Relaxed structures from a DFT study of these cases:
- bulk tetragonal (P4mm) PbZr0.5Ti0.5O3; ordered alloy, stress-free
- bulk fcc Cu; stress-free
- a shorted capacitor of tetragonal (P4mm) PbZr0.5Ti0.5O3 (001) between Cu(001) electrodes; 17 cation planes thick, ending in PbO, ordered alloy, fcc Cu strained to fit the film, single domain

They can include metastable forms, forms that only their symmetry keeps from distorting, and reference structures, such as a clean host or a free molecule. Many lattices were held, and may come from another functional. Learned potentials proposed many of the starting structures, and made any amorphous part.

A periodic stack of film and electrode (30 Cu, 50 O, 18 Pb, 8 Ti and 8 Zr atoms), relaxed in r2SCAN+rVV10 with its third lattice vector free, with forces of up to 0.11 eV/Å left:
114
Lattice="5.6398 0 0 0 5.6398 0 0.564 1.6919 48.0456" pbc="T T T"
Pb 5.474 5.598 0.039
Pb 2.814 2.929 0.056
O 1.338 1.457 1.568
O 4.307 1.453 1.588
O 1.35 4.121 1.593
O 4.311 4.126 1.633
Zr 2.777 5.652 1.859
Ti 5.646 2.786 2.087
O 5.665 2.768 3.825
O 2.84 5.606 3.866
Pb 2.832 2.794 4.314
Pb 5.64 5.608 4.314
O 1.384 1.417 5.865
O 4.3 1.417 5.861
O 1.384 4.14 5.86
O 4.3 4.14 5.857
Ti 5.662 2.779 6.246
Zr 2.842 5.599 6.18
O 5.662 2.779 7.999
O 2.842 5.599 8.161
Pb 2.842 2.779 8.564
Pb 5.662 5.599 8.564
O 1.384 1.417 10.114
O 4.3 1.417 10.114
O 1.384 4.14 10.114
O 4.3 4.14 10.114
Zr 2.842 5.599 10.445
Ti 5.662 2.779 10.5
O 5.662 2.779 12.252
O 2.842 5.599 12.427
Pb 2.842 2.779 12.824
Pb 5.662 5.599 12.824
O 1.384 1.417 14.375
O 4.3 1.417 14.374
O 1.384 4.14 14.375
O 4.3 4.14 14.375
Zr 2.842 5.599 14.706
Ti 5.662 2.779 14.762
O 5.662 2.779 16.513
O 2.842 5.599 16.689
Pb 2.842 2.779 17.086
Pb 5.662 5.599 17.086
O 1.384 1.417 18.637
O 4.3 1.417 18.637
O 1.384 4.14 18.637
O 4.3 4.14 18.637
Ti 5.662 2.779 19.026
Zr 2.842 5.599 18.969
O 5.662 2.779 20.777
O 2.842 5.599 20.953
Pb 2.842 2.779 21.351
Pb 5.662 5.599 21.351
O 1.384 1.417 22.902
O 4.3 1.417 22.901
O 1.384 4.14 22.903
O 4.3 4.14 22.903
Zr 2.842 5.599 23.234
Ti 5.662 2.779 23.29
O 5.662 2.779 25.042
O 2.842 5.599 25.218
Pb 2.842 2.779 25.614
Pb 5.662 5.599 25.614
O 4.3 4.14 27.148
O 1.384 1.417 27.183
O 4.3 1.417 27.177
O 1.384 4.14 27.153
Zr 2.842 5.599 27.5
Ti 5.662 2.779 27.552
O 5.664 2.823 29.303
O 2.884 5.535 29.484
Pb 2.862 2.757 29.867
Pb 5.655 5.532 29.868
O 1.419 1.389 31.323
O 4.33 1.383 31.328
O 1.401 4.107 31.48
O 4.319 4.111 31.49
Ti 5.676 2.71 31.778
Zr 2.844 5.572 31.758
O 5.769 2.46 33.537
O 3.008 5.99 33.731
Pb 2.575 2.645 34.213
Pb 5.354 5.736 34.224
Cu 2.767 5.78 36.568
Cu 1.609 2.387 36.708
Cu 3.882 3.492 36.663
Cu 0.485 4.63 36.685
Cu 5.028 6.901 36.69
Cu 3.325 1.802 38.434
Cu 2.201 4.089 38.416
Cu 4.435 5.196 38.419
Cu 1.088 6.316 38.435
Cu 5.574 2.944 38.45
Cu 1.641 2.38 40.207
Cu 3.895 3.503 40.216
Cu 0.512 4.63 40.214
Cu 2.769 5.752 40.228
Cu 5.028 6.873 40.208
Cu 3.343 1.804 41.996
Cu 5.587 2.921 42.003
Cu 2.22 4.047 42.005
Cu 4.462 5.192 42.01
Cu 1.095 6.329 42.005
Cu 0.53 4.617 43.693
Cu 1.681 2.334 43.832
Cu 3.879 3.463 43.836
Cu 2.815 5.759 43.817
Cu 5.022 6.908 43.82
Cu 5.641 2.939 45.545
Cu 4.494 5.153 45.515
Cu 1.08 6.297 45.519
Cu 2.211 4.073 45.554
Cu 3.355 1.783 45.796
O 6.143 4.631 46.647
O 3.551 7.168 47.735
